Relaxed structures: R32 Ni3Se2(01-12) on P42/nmc ZrO2(100)

3 cells of Ni3Se2(01-12) on 4 of ZrO2(100), with [2-201] along [010]; the film is strained by +1.2% and −1.3% in the plane and +0.1% along its normal. The learned potential PET-MAD placed the film on the substrate, for up to three pairs of terminations. DFT then relaxed up to 6 Å on each side of the interface, with the rest of the substrate held and the rest of the film rigid, and the same atoms of each slab alone.

The interface (36 Ni, 88 O, 24 Se and 44 Zr atoms), relaxed in r2SCAN+rVV10:
192
Lattice="7.1917 0 0 0 10.4024 0 0 0 46.08" pbc="T T F"
O 1.797 0.977 6.751
O 5.393 0.977 6.751
O 1.797 3.429 6.806
O 5.393 3.429 6.806
O 1.797 6.178 6.751
O 5.393 6.178 6.751
O 1.797 8.63 6.806
O 5.393 8.63 6.806
Zr 0 2.107 7.09
Zr 3.595 2.107 7.09
Zr 0 7.309 7.09
Zr 3.595 7.309 7.09
Zr 1.799 4.759 8.356
Zr 5.394 4.759 8.356
Zr 1.799 9.96 8.356
Zr 5.394 9.96 8.356
O 0.001 0.749 8.61
O 3.597 0.749 8.61
O 3.594 3.389 8.643
O 7.19 3.389 8.643
O 0.001 5.95 8.61
O 3.597 5.95 8.61
O 3.594 8.59 8.643
O 7.19 8.59 8.643
O 1.795 4.185 10.42
O 5.391 4.185 10.42
O 1.795 9.386 10.42
O 5.391 9.386 10.42
O 1.799 1.598 10.574
O 5.394 1.598 10.574
Zr 0.003 2.546 10.577
Zr 3.599 2.546 10.577
O 1.799 6.799 10.574
O 5.394 6.799 10.574
Zr 0.003 7.747 10.577
Zr 3.599 7.747 10.577
Zr 1.798 0 12.262
Zr 5.394 0 12.262
O 0 1.041 12.262
O 3.596 1.041 12.262
O 0 3.642 12.262
O 3.596 3.642 12.262
Zr 1.798 5.201 12.262
Zr 5.394 5.201 12.262
O 0 6.242 12.262
O 3.596 6.242 12.262
O 0 8.843 12.262
O 3.596 8.843 12.262
O 1.798 1.56 14.06
O 5.394 1.56 14.06
Zr 0 2.601 14.06
Zr 3.596 2.601 14.06
O 1.798 4.16 14.06
O 5.394 4.16 14.06
O 1.798 6.761 14.06
O 5.394 6.761 14.06
Zr 0 7.802 14.06
Zr 3.596 7.802 14.06
O 1.798 9.361 14.06
O 5.394 9.361 14.06
Zr 1.798 0 15.858
Zr 5.394 0 15.858
O 0 1.041 15.858
O 3.596 1.041 15.858
O 0 3.642 15.858
O 3.596 3.642 15.858
Zr 1.798 5.201 15.858
Zr 5.394 5.201 15.858
O 0 6.242 15.858
O 3.596 6.242 15.858
O 0 8.843 15.858
O 3.596 8.843 15.858
O 1.798 1.56 17.656
O 5.394 1.56 17.656
Zr 0 2.601 17.656
Zr 3.596 2.601 17.656
O 1.798 4.16 17.656
O 5.394 4.16 17.656
O 1.798 6.761 17.656
O 5.394 6.761 17.656
Zr 0 7.802 17.656
Zr 3.596 7.802 17.656
O 1.798 9.361 17.656
O 5.394 9.361 17.656
Zr 1.798 0 19.453
Zr 5.394 0 19.453
O 0 1.041 19.453
O 3.596 1.041 19.453
O 0 3.642 19.453
O 3.596 3.642 19.453
Zr 1.798 5.201 19.453
Zr 5.394 5.201 19.453
O 0 6.242 19.453
O 3.596 6.242 19.453
O 0 8.843 19.453
O 3.596 8.843 19.453
O 1.797 1.598 21.143
Zr -0.001 7.745 21.148
O 5.394 1.589 21.17
Zr 3.596 2.549 21.153
Zr 7.19 2.555 21.158
O 1.799 6.79 21.17
O 5.392 6.795 21.151
Zr 3.597 7.755 21.157
O 1.792 4.186 21.291
O 5.4 4.185 21.293
O 1.802 9.38 21.291
O 5.378 9.384 21.276
O 7.155 8.665 23.045
O 0.023 0.835 23.07
O 3.566 0.834 23.074
O 3.598 3.466 23.058
O 7.19 3.466 23.075
O 3.603 6.029 23.096
O 7.183 6.032 23.084
O 3.613 8.661 23.077
Zr 5.389 4.826 23.34
Zr 1.802 4.851 23.317
Zr 1.789 10.047 23.309
Zr 5.389 10.026 23.304
Zr 0.011 2.187 24.625
Zr 3.578 2.196 24.615
Zr 3.611 7.39 24.645
Zr 7.182 7.399 24.613
O 5.398 1.052 24.836
O 1.752 8.721 24.84
O 1.815 3.522 24.874
O 5.379 3.509 24.903
O 1.793 6.256 24.93
O 5.391 6.252 24.945
O 5.405 8.73 24.912
O 1.792 1.054 24.96
Se 0.284 4.583 27.502
Se 2.728 8.05 27.54
Se 5.113 1.138 27.556
Ni 6.781 2.539 28.282
Ni 1.98 5.975 28.257
Ni 4.421 9.459 28.284
Ni 4.515 2.669 29.142
Ni 6.905 6.096 29.115
Ni 2.134 9.594 29.123
Ni 5.78 0.593 29.728
Ni 0.987 4.05 29.684
Ni 3.4 7.513 29.701
Se 2.673 2.646 30.386
Se 5.077 6.1 30.385
Se 0.286 9.576 30.383
Se 1.608 6.203 30.53
Se 4.01 9.671 30.547
Se 6.404 2.743 30.561
Ni 2.134 0.507 31.198
Ni 4.525 3.985 31.215
Ni 6.927 7.442 31.193
Ni 6.952 0.938 31.925
Ni 2.146 4.408 31.914
Ni 4.551 7.872 31.917
Ni 3.322 2.265 32.638
Ni 5.723 5.738 32.642
Ni 0.927 9.199 32.639
Se 5.094 0.897 33.354
Se 1.55 0.953 33.448
Se 0.3 4.364 33.354
Se 3.947 4.42 33.448
Se 2.697 7.832 33.354
Se 6.345 7.888 33.448
Ni 6.905 2.227 34.15
Ni 2.111 5.695 34.15
Ni 4.508 9.162 34.15
Ni 4.512 2.635 34.879
Ni 6.91 6.103 34.879
Ni 2.115 9.57 34.879
Ni 5.713 0.5 35.595
Ni 0.919 3.967 35.595
Ni 3.316 7.435 35.595
Se 2.651 2.551 36.277
Se 5.048 6.019 36.277
Se 0.253 9.486 36.277
Se 6.332 2.691 36.414
Se 1.537 6.158 36.414
Se 3.935 9.626 36.414
Ni 2.09 0.37 37.112
Ni 4.488 3.838 37.112
Ni 6.885 7.305 37.112
Ni 6.965 0.963 37.668
Ni 2.171 4.43 37.668
Ni 4.568 7.898 37.668
Ni 2.904 2.261 38.517
Ni 5.301 5.729 38.517
Ni 0.507 9.196 38.517
Se 1.351 0.781 39.341
Se 3.749 4.248 39.341
Se 6.146 7.716 39.341

The strained slab of R32 Ni3Se2(01-12) alone (36 Ni and 24 Se atoms), relaxed in r2SCAN+rVV10:
60
Lattice="7.1917 0 0 0 10.4024 0 0 0 25.6" pbc="T T F"
Se 5.092 1.157 6.909
Se 0.297 4.625 6.909
Se 2.694 8.092 6.909
Ni 6.749 2.575 7.687
Ni 1.955 6.043 7.687
Ni 4.352 9.51 7.687
Ni 4.478 2.66 8.526
Ni 6.875 6.127 8.526
Ni 2.081 9.595 8.526
Ni 5.753 0.616 9.097
Ni 0.959 4.084 9.097
Ni 3.356 7.551 9.097
Se 2.638 2.663 9.781
Se 5.035 6.13 9.781
Se 0.241 9.598 9.781
Se 6.37 2.768 9.951
Se 1.576 6.235 9.951
Se 3.973 9.703 9.951
Ni 2.092 0.529 10.597
Ni 4.489 3.997 10.597
Ni 6.886 7.464 10.597
Ni 6.91 0.963 11.315
Ni 2.115 4.431 11.315
Ni 4.512 7.898 11.315
Ni 3.284 2.289 12.036
Ni 5.681 5.756 12.036
Ni 0.887 9.224 12.036
Se 5.055 0.92 12.752
Se 1.511 0.976 12.846
Se 0.261 4.388 12.752
Se 3.908 4.444 12.846
Se 2.658 7.855 12.752
Se 6.306 7.911 12.846
Ni 6.866 2.251 13.547
Ni 2.072 5.718 13.547
Ni 4.469 9.186 13.547
Ni 4.473 2.658 14.277
Ni 6.871 6.126 14.277
Ni 2.076 9.593 14.277
Ni 5.674 0.523 14.993
Ni 0.88 3.991 14.993
Ni 3.277 7.458 14.993
Se 2.611 2.575 15.675
Se 5.009 6.042 15.675
Se 0.214 9.509 15.675
Se 6.293 2.714 15.812
Se 1.498 6.181 15.812
Se 3.896 9.649 15.812
Ni 2.051 0.393 16.51
Ni 4.449 3.861 16.51
Ni 6.846 7.328 16.51
Ni 6.926 0.986 17.066
Ni 2.132 4.454 17.066
Ni 4.529 7.921 17.066
Ni 2.865 2.285 17.915
Ni 5.263 5.752 17.915
Ni 0.468 9.22 17.915
Se 1.312 0.804 18.738
Se 3.71 4.271 18.738
Se 6.107 7.739 18.738
